Relaxed surfaces of Hf3Ni4Ge4 (Immm)

Miller indices refer to the conventional cell with roughly a = 3.9 Å, b = 6.5 Å, c = 12.8 Å. A slab's termination, or an adsorbate's site, needn't be the most stable one. Unless it was free, the lattice is the bulk crystal's, which may come from another functional.

A (011) slab (8 Ge, 6 Hf and 8 Ni atoms), relaxed in RPBE:
22
Lattice="3.9515 0 0 1.9758 7.3001 0 0 0 25.2999" pbc="T T F"
Ge 3.952 6.194 7.601
Hf 1.976 4.322 7.752
Ni 1.976 1.148 8.06
Ge 3.952 2.471 8.24
Hf 1.976 7.193 9.467
Ni 3.952 4.589 9.599
Ni 1.976 2.744 9.924
Ge 1.976 4.843 11.023
Ge 1.976 0.89 11.435
Hf 3.952 2.944 11.897
Ni 3.952 5.852 11.894
Hf 3.952 0.022 13.403
Ni 1.976 4.415 13.406
Ge 1.976 2.076 13.865
Ge 3.952 5.423 14.277
Ni 1.976 0.222 15.376
Ni 1.976 5.677 15.701
Hf 3.952 3.073 15.833
Ge 3.952 0.495 17.06
Ni 1.976 1.818 17.24
Hf 3.952 5.945 17.548
Ge 1.976 4.072 17.699

A (011) slab with CO added as an adsorbate (1 C, 16 Ge, 12 Hf, 16 Ni and 1 O atoms), relaxed in RPBE with the first 30 atoms held:
46
Lattice="1.9758 7.3001 0 -7.9031 0 0 0 0 25.2999" pbc="T T F"
Ge -3.952 6.194 6.351
Ge 0 6.194 6.351
Hf -5.927 4.322 6.502
Hf -1.976 4.322 6.502
Ni -5.927 1.148 6.81
Ni -1.976 1.148 6.81
Ge -3.952 2.471 6.99
Ge 0 2.471 6.99
Hf -5.927 7.193 8.217
Hf -1.976 7.193 8.217
Ni -3.952 4.589 8.349
Ni 0 4.589 8.349
Ni -5.927 2.744 8.674
Ni -1.976 2.744 8.674
Ge -5.927 4.843 9.773
Ge -1.976 4.843 9.773
Ge -5.927 0.89 10.185
Ge -1.976 0.89 10.185
Hf -3.952 2.944 10.647
Hf 0 2.944 10.647
Ni -3.952 5.852 10.644
Ni 0 5.852 10.644
Hf -3.952 0.022 12.153
Hf 0 0.022 12.153
Ni -5.927 4.415 12.156
Ni -1.976 4.415 12.156
Ge -5.927 2.076 12.615
Ge -1.976 2.076 12.615
Ge -3.952 5.423 13.027
Ge 0 5.423 13.027
Ni -1.976 0.216 14.102
Ni -5.926 0.316 14.229
Ni -5.914 5.633 14.431
Ni -1.991 5.645 14.446
Hf -3.969 3.022 14.532
Hf 0.021 3.013 14.531
Ge -3.933 0.447 15.714
Ge -0.019 0.461 15.716
Ni -1.984 1.746 16.023
Hf 0.029 5.859 16.247
Hf -3.981 5.867 16.295
Ge -5.926 3.927 16.367
Ge -1.977 4.011 16.383
Ni -5.92 1.492 16.541
C -5.926 1.415 18.302
O -5.93 1.375 19.464

A (011) slab with CO added as an adsorbate (1 C, 16 Ge, 12 Hf, 16 Ni and 1 O atoms), relaxed in RPBE with the first 30 atoms held:
46
Lattice="1.9758 7.3001 0 -7.9031 0 0 0 0 25.2999" pbc="T T F"
Ge -3.952 6.194 6.351
Ge 0 6.194 6.351
Hf -5.927 4.322 6.502
Hf -1.976 4.322 6.502
Ni -5.927 1.148 6.81
Ni -1.976 1.148 6.81
Ge -3.952 2.471 6.99
Ge 0 2.471 6.99
Hf -5.927 7.193 8.217
Hf -1.976 7.193 8.217
Ni -3.952 4.589 8.349
Ni 0 4.589 8.349
Ni -5.927 2.744 8.674
Ni -1.976 2.744 8.674
Ge -5.927 4.843 9.773
Ge -1.976 4.843 9.773
Ge -5.927 0.89 10.185
Ge -1.976 0.89 10.185
Hf -3.952 2.944 10.647
Hf 0 2.944 10.647
Ni -3.952 5.852 10.644
Ni 0 5.852 10.644
Hf -3.952 0.022 12.153
Hf 0 0.022 12.153
Ni -5.927 4.415 12.156
Ni -1.976 4.415 12.156
Ge -5.927 2.076 12.615
Ge -1.976 2.076 12.615
Ge -3.952 5.423 13.027
Ge 0 5.423 13.027
Ni -5.923 0.213 14.089
Ni -1.979 0.298 14.216
Ni -1.957 5.619 14.445
Hf -3.923 3.032 14.538
Hf -0.027 3.053 14.54
Ni -5.95 5.647 14.452
Ge -3.973 0.466 15.671
Ge 0.022 0.462 15.656
Ni -5.934 1.758 16.003
Hf -3.926 5.875 16.24
Ge -1.976 3.944 16.391
Ge -5.929 4.02 16.382
Hf -0.027 5.885 16.396
Ni -1.967 1.526 16.504
C -1.976 0.617 18.004
O -0.011 6.909 18.659

A (011) slab with CO added as an adsorbate (1 C, 16 Ge, 12 Hf, 16 Ni and 1 O atoms), relaxed in RPBE with the first 30 atoms held:
46
Lattice="1.9758 7.3001 0 -7.9031 0 0 0 0 25.2999" pbc="T T F"
Ge -3.952 6.194 6.351
Ge 0 6.194 6.351
Hf -5.927 4.322 6.502
Hf -1.976 4.322 6.502
Ni -5.927 1.148 6.81
Ni -1.976 1.148 6.81
Ge -3.952 2.471 6.99
Ge 0 2.471 6.99
Hf -5.927 7.193 8.217
Hf -1.976 7.193 8.217
Ni -3.952 4.589 8.349
Ni 0 4.589 8.349
Ni -5.927 2.744 8.674
Ni -1.976 2.744 8.674
Ge -5.927 4.843 9.773
Ge -1.976 4.843 9.773
Ge -5.927 0.89 10.185
Ge -1.976 0.89 10.185
Hf -3.952 2.944 10.647
Hf 0 2.944 10.647
Ni -3.952 5.852 10.644
Ni 0 5.852 10.644
Hf -3.952 0.022 12.153
Hf 0 0.022 12.153
Ni -5.927 4.415 12.156
Ni -1.976 4.415 12.156
Ge -5.927 2.076 12.615
Ge -1.976 2.076 12.615
Ge -3.952 5.423 13.027
Ge 0 5.423 13.027
Ni -1.927 0.199 14.129
Ni -5.964 0.236 14.166
Ni -1.985 5.654 14.392
Ni -5.93 5.677 14.457
Hf 0.086 3.122 14.61
Hf -4.038 3.179 14.592
Ge -3.954 0.519 15.523
Ge 0.021 0.457 15.79
Ni -1.978 1.795 15.93
Ni -5.904 1.881 16.053
Ge -1.969 4.041 16.269
Ge -5.931 4.182 16.503
Hf -3.79 6.01 16.532
Hf -0.105 6.016 16.536
C -2.1 6.283 17.895
O -1.039 6.433 18.534

A (011) slab (16 Ge, 12 Hf and 16 Ni atoms), relaxed in RPBE with the first 30 atoms held:
44
Lattice="1.9758 7.3001 0 -7.9031 0 0 0 0 25.2999" pbc="T T F"
Ge -3.952 6.194 6.351
Ge 0 6.194 6.351
Hf -5.927 4.322 6.502
Hf -1.976 4.322 6.502
Ni -5.927 1.148 6.81
Ni -1.976 1.148 6.81
Ge -3.952 2.471 6.99
Ge 0 2.471 6.99
Hf -5.927 7.193 8.217
Hf -1.976 7.193 8.217
Ni -3.952 4.589 8.349
Ni 0 4.589 8.349
Ni -5.927 2.744 8.674
Ni -1.976 2.744 8.674
Ge -5.927 4.843 9.773
Ge -1.976 4.843 9.773
Ge -5.927 0.89 10.185
Ge -1.976 0.89 10.185
Hf -3.952 2.944 10.647
Hf 0 2.944 10.647
Ni -3.952 5.852 10.644
Ni 0 5.852 10.644
Hf -3.952 0.022 12.153
Hf 0 0.022 12.153
Ni -5.927 4.415 12.156
Ni -1.976 4.415 12.156
Ge -5.927 2.076 12.615
Ge -1.976 2.076 12.615
Ge -3.952 5.423 13.027
Ge 0 5.423 13.027
Ni -5.928 0.224 14.125
Ni -1.974 0.223 14.126
Ni -5.928 5.679 14.452
Ni -1.975 5.678 14.451
Hf -3.946 3.072 14.582
Hf -0.003 3.071 14.58
Ge -3.951 0.494 15.81
Ge 0.001 0.496 15.81
Ni -5.926 1.814 15.996
Ni -1.976 1.811 15.993
Hf -3.951 5.942 16.296
Hf 0.001 5.94 16.296
Ge -5.927 4.067 16.442
Ge -1.975 4.068 16.447
